Relaxed structures from a DFT study of N on Si's site next to interstitial F in Si (Fd-3m)

They can include metastable forms, forms that only their symmetry keeps from distorting, and reference structures, such as a clean host or a free molecule. Many lattices were held, and may come from another functional. Learned potentials proposed many of the starting structures, and made any amorphous part.

A supercell with the defect (1 F, 1 N and 215 Si atoms), relaxed in r2SCAN:
217
Lattice="16.3327 0 0 0 0 16.3327 0 -16.3327 0" pbc="T T T"
Si 0.673 -15.65 0.685
Si 6.094 -15.658 0.667
Si 11.553 -15.645 0.711
Si 3.394 -12.94 0.673
Si 8.836 -12.932 0.693
Si 14.283 -12.915 0.711
Si 0.678 -10.214 0.673
Si 6.122 -10.212 0.677
Si 11.569 -10.199 0.693
Si 3.407 -7.501 0.654
Si 8.85 -7.484 0.677
Si 14.296 -7.455 0.668
Si 0.679 -4.762 0.673
Si 6.138 -4.769 0.655
Si 11.579 -4.756 0.674
Si 3.4 -2.041 0.673
Si 8.853 -2.04 0.672
Si 14.289 -2.035 0.685
Si 4.755 -14.293 2.042
Si 2.033 -11.582 2.039
Si 7.481 -11.569 2.047
Si 4.763 -8.853 2.035
Si 15.645 -8.867 2.024
Si 10.208 -8.842 2.047
Si 2.045 -6.145 2.01
Si 7.492 -6.124 2.035
Si 12.932 -6.114 2.044
Si 4.784 -3.406 2.011
Si 10.221 -3.393 2.039
Si 15.653 -3.402 2.039
Si 2.041 -0.681 2.039
Si 7.51 -0.673 2.021
Si 10.201 -14.285 2.072
Si 15.648 -14.292 2.055
Si 12.924 -11.561 2.072
Si 12.932 -0.676 2.055
Si 3.398 -15.656 3.407
Si 8.865 -15.66 3.437
Si 14.298 -15.659 3.424
Si 0.679 -12.94 3.42
Si 6.126 -12.94 3.404
Si 11.578 -12.939 3.436
Si 3.407 -10.229 3.392
Si 8.851 -10.213 3.406
Si 14.298 -10.226 3.438
Si 0.692 -7.529 3.362
Si 6.135 -7.497 3.392
Si 11.579 -7.488 3.404
Si 3.428 -4.791 3.356
Si 8.867 -4.769 3.393
Si 14.295 -4.758 3.409
Si 6.171 -2.054 3.358
Si 0.686 -2.048 3.399
Si 11.579 -2.04 3.42
Si 15.658 -6.184 4.703
Si 2.076 -3.434 4.707
Si 7.514 -3.405 4.75
Si 4.831 -0.683 4.695
Si 2.029 -14.305 4.787
Si 7.487 -14.295 4.776
Si 12.945 -14.306 4.804
Si 4.765 -11.583 4.764
Si 10.211 -11.571 4.778
Si 15.647 -11.618 4.818
Si 2.044 -8.875 4.75
Si 7.492 -8.853 4.765
Si 12.935 -8.846 4.778
Si 4.778 -6.139 4.75
Si 10.223 -6.127 4.764
Si 12.944 -3.388 4.788
Si 10.258 -0.675 4.818
Si 15.666 -0.693 4.776
Si 0.74 -4.876 6.012
Si 3.526 -2.101 6
Si 6.12 -15.658 6.13
Si 3.397 -12.937 6.131
Si 8.86 -12.946 6.137
Si 0.679 -10.22 6.132
Si 6.138 -10.23 6.122
Si 11.586 -10.221 6.138
Si 3.426 -7.526 6.105
Si 8.869 -7.501 6.122
Si 14.297 -7.48 6.132
Si 6.165 -4.788 6.105
Si 11.575 -4.759 6.13
Si 8.857 -2.041 6.131
Si 0.69 -15.691 6.162
Si 11.66 -15.675 6.225
Si 14.314 -13.022 6.224
Si 14.328 -2.048 6.163
Si 15.708 -3.557 7.337
Si 2.212 -0.736 7.321
Si 4.74 -14.306 7.498
Si 10.227 -14.301 7.506
Si 2.036 -11.578 7.494
Si 7.491 -11.585 7.495
Si 12.942 -11.589 7.506
Si 4.78 -8.875 7.484
Si 10.225 -8.852 7.496
Si 15.653 -8.85 7.488
Si 2.068 -6.171 7.458
Si 7.514 -6.142 7.484
Si 12.945 -6.1 7.5
Si 4.811 -3.429 7.456
Si 10.215 -3.399 7.492
Si 7.489 -0.681 7.488
Si 15.656 -14.429 7.654
Si 13.065 -0.687 7.655
Si 0.96 -2.307 8.483
Si 3.368 -15.69 8.842
Si 6.109 -12.941 8.849
Si 3.397 -10.218 8.849
Si 0.684 -7.488 8.843
Si 6.145 -7.507 8.836
Si 3.454 -4.815 8.8
Si 8.855 -4.76 8.849
Si 14.326 -4.728 8.846
Si 6.126 -2.046 8.842
Si 8.845 -15.651 8.856
Si 0.67 -12.936 8.858
Si 11.553 -12.915 8.867
Si 8.847 -10.209 8.851
Si 14.29 -10.208 8.856
Si 11.58 -7.471 8.85
Si 11.57 -2.034 8.858
F 16.272 -1.229 9.141
Si 14.37 -15.735 9.277
Si 1.879 -14.426 10.206
Si 7.476 -14.291 10.212
Si 4.712 -11.617 10.213
Si 10.196 -11.557 10.227
Si 15.638 -11.571 10.224
Si 7.491 -8.852 10.213
Si 2.039 -8.849 10.207
Si 12.93 -8.838 10.212
Si 4.789 -6.15 10.194
Si 10.255 -6.074 10.213
Si 15.659 -6.115 10.2
Si 2.103 -3.464 10.159
Si 7.488 -3.4 10.207
Si 13.061 -3.24 10.205
Si 4.754 -0.687 10.199
Si 10.209 -0.666 10.223
Si 12.879 -14.241 10.278
N 15.08 -0.116 10.816
Si 0.269 -15.726 11.513
Si 3.308 -13.02 11.549
Si 0.668 -4.72 11.54
Si 3.359 -2.03 11.54
Si 14.359 -1.637 11.514
Si 6.109 -15.656 11.566
Si 11.518 -15.614 11.615
Si 8.818 -12.913 11.579
Si 14.249 -12.879 11.616
Si 0.672 -10.207 11.57
Si 6.089 -10.221 11.561
Si 11.551 -10.18 11.579
Si 3.389 -7.471 11.561
Si 8.858 -7.451 11.562
Si 14.294 -7.471 11.566
Si 6.109 -4.751 11.561
Si 11.655 -4.671 11.55
Si 8.844 -2.035 11.571
Si 15.649 -3.244 12.818
Si 1.881 -0.678 12.817
Si 4.727 -14.303 12.918
Si 2.024 -11.586 12.919
Si 7.456 -11.557 12.935
Si 4.748 -8.84 12.92
Si 10.196 -8.817 12.935
Si 15.648 -8.838 12.93
Si 2.023 -6.093 12.913
Si 7.478 -6.109 12.921
Si 12.942 -6.088 12.918
Si 4.733 -3.384 12.913
Si 10.223 -3.385 12.921
Si 7.476 -0.676 12.929
Si 10.162 -14.261 12.962
Si 15.59 -14.234 12.992
Si 12.899 -11.522 12.962
Si 12.871 -0.622 12.993
Si 3.31 -15.665 14.214
Si 14.303 -4.674 14.216
Si 8.818 -15.644 14.309
Si 14.249 -15.613 14.344
Si 0.667 -12.91 14.313
Si 6.094 -12.935 14.284
Si 11.548 -12.91 14.313
Si 3.391 -10.217 14.272
Si 8.835 -10.197 14.291
Si 14.281 -10.179 14.309
Si 0.675 -7.467 14.278
Si 6.123 -7.486 14.277
Si 11.573 -7.456 14.285
Si 3.395 -4.756 14.283
Si 8.853 -4.754 14.274
Si 0.671 -2.033 14.299
Si 6.104 -2.037 14.278
Si 11.547 -2.029 14.314
Si 2.025 -14.295 15.642
Si 4.75 -11.567 15.649
Si 2.031 -8.85 15.631
Si 4.764 -6.125 15.633
Si 10.206 -6.11 15.65
Si 15.645 -6.075 15.608
Si 2.038 -3.399 15.649
Si 7.488 -3.391 15.632
Si 12.934 -3.386 15.643
Si 4.714 -0.674 15.608
Si 7.457 -14.283 15.66
Si 12.9 -14.261 15.699
Si 10.191 -11.553 15.669
Si 15.632 -11.558 15.664
Si 7.48 -8.841 15.651
Si 12.922 -8.817 15.662
Si 10.198 -0.661 15.663
Si 15.637 -0.665 15.657
